Relaxed crystal structures

LaYNb2O8 (I-4), relaxed in r2SCAN:
{"group": "I-4", "cell": {"a": 5.305, "c": 11.302}, "sites": [["Nb", "2a", 0, 0, 0], ["Nb", "2d", 0, 0.5, 0.75], ["Y", "2b", 0, 0, 0.5], ["La", "2c", 0, 0.5, 0.25], ["O", "8g", 0.1773, 0.7548, 0.0846], ["O", "8g", 0.8399, 0.7482, 0.6595]]}

LaYNb2O8 (C2), relaxed in r2SCAN:
{"group": "I2", "cell": {"a": 5.432, "b": 11.262, "c": 5.161, "beta": 94.05}, "sites": [["Nb", "2a", 0, 0.64, 0], ["Y", "2a", 0, 0.1181, 0], ["Nb", "2b", 0, 0.8525, 0.5], ["La", "2b", 0, 0.3761, 0.5], ["O", "4c", 0.7603, 0.7111, 0.2068], ["O", "4c", 0.8349, 0.542, 0.7587], ["O", "4c", 0.2447, 0.777, 0.3077], ["O", "4c", 0.1433, 0.9566, 0.746]]}

YAcNb2O8 (C2), relaxed in r2SCAN:
{"group": "I2", "cell": {"a": 5.49, "b": 11.451, "c": 5.233, "beta": 93.24}, "sites": [["Nb", "2a", 0, 0.638, 0], ["Y", "2a", 0, 0.1199, 0], ["Nb", "2b", 0, 0.8558, 0.5], ["Ac", "2b", 0, 0.3768, 0.5], ["O", "4c", 0.7615, 0.7093, 0.1991], ["O", "4c", 0.8321, 0.5454, 0.7606], ["O", "4c", 0.2464, 0.7777, 0.3242], ["O", "4c", 0.135, 0.9576, 0.7458]]}

YAcNb2O8 (I-4), relaxed in r2SCAN:
{"group": "I-4", "cell": {"a": 5.367, "c": 11.506}, "sites": [["Nb", "2a", 0, 0, 0], ["Nb", "2d", 0, 0.5, 0.75], ["Y", "2b", 0, 0, 0.5], ["Ac", "2c", 0, 0.5, 0.25], ["O", "8g", 0.1764, 0.7566, 0.0816], ["O", "8g", 0.8509, 0.7484, 0.6597]]}

NaY2NbO6 (P21/c), relaxed in r2SCAN:
{"group": "P2_1/n", "cell": {"a": 5.439, "b": 5.765, "c": 8.105, "beta": 87.8}, "sites": [["Y", "4e", 0.526, 0.5634, 0.2646], ["Na", "2c", 0, 0.5, 0], ["Nb", "2b", 0.5, 0, 0], ["O", "4e", 0.2037, 0.1754, 0.9475], ["O", "4e", 0.3342, 0.722, 0.9027], ["O", "4e", 0.3527, 0.9159, 0.2212]]}

YMg2NbO6 (R3), relaxed in r2SCAN:
{"group": "R3", "cell": {"a": 5.309, "c": 14.255}, "sites": [["Nb", "3a", 0, 0, 0.155], ["Mg", "3a", 0, 0, 0.3617], ["Y", "3a", 0, 0, 0.6437], ["Mg", "3a", 0, 0, 0.8614], ["O", "9b", 0.2977, 0.0279, 0.2543], ["O", "9b", 0.6728, 0.9839, 0.7615]]}
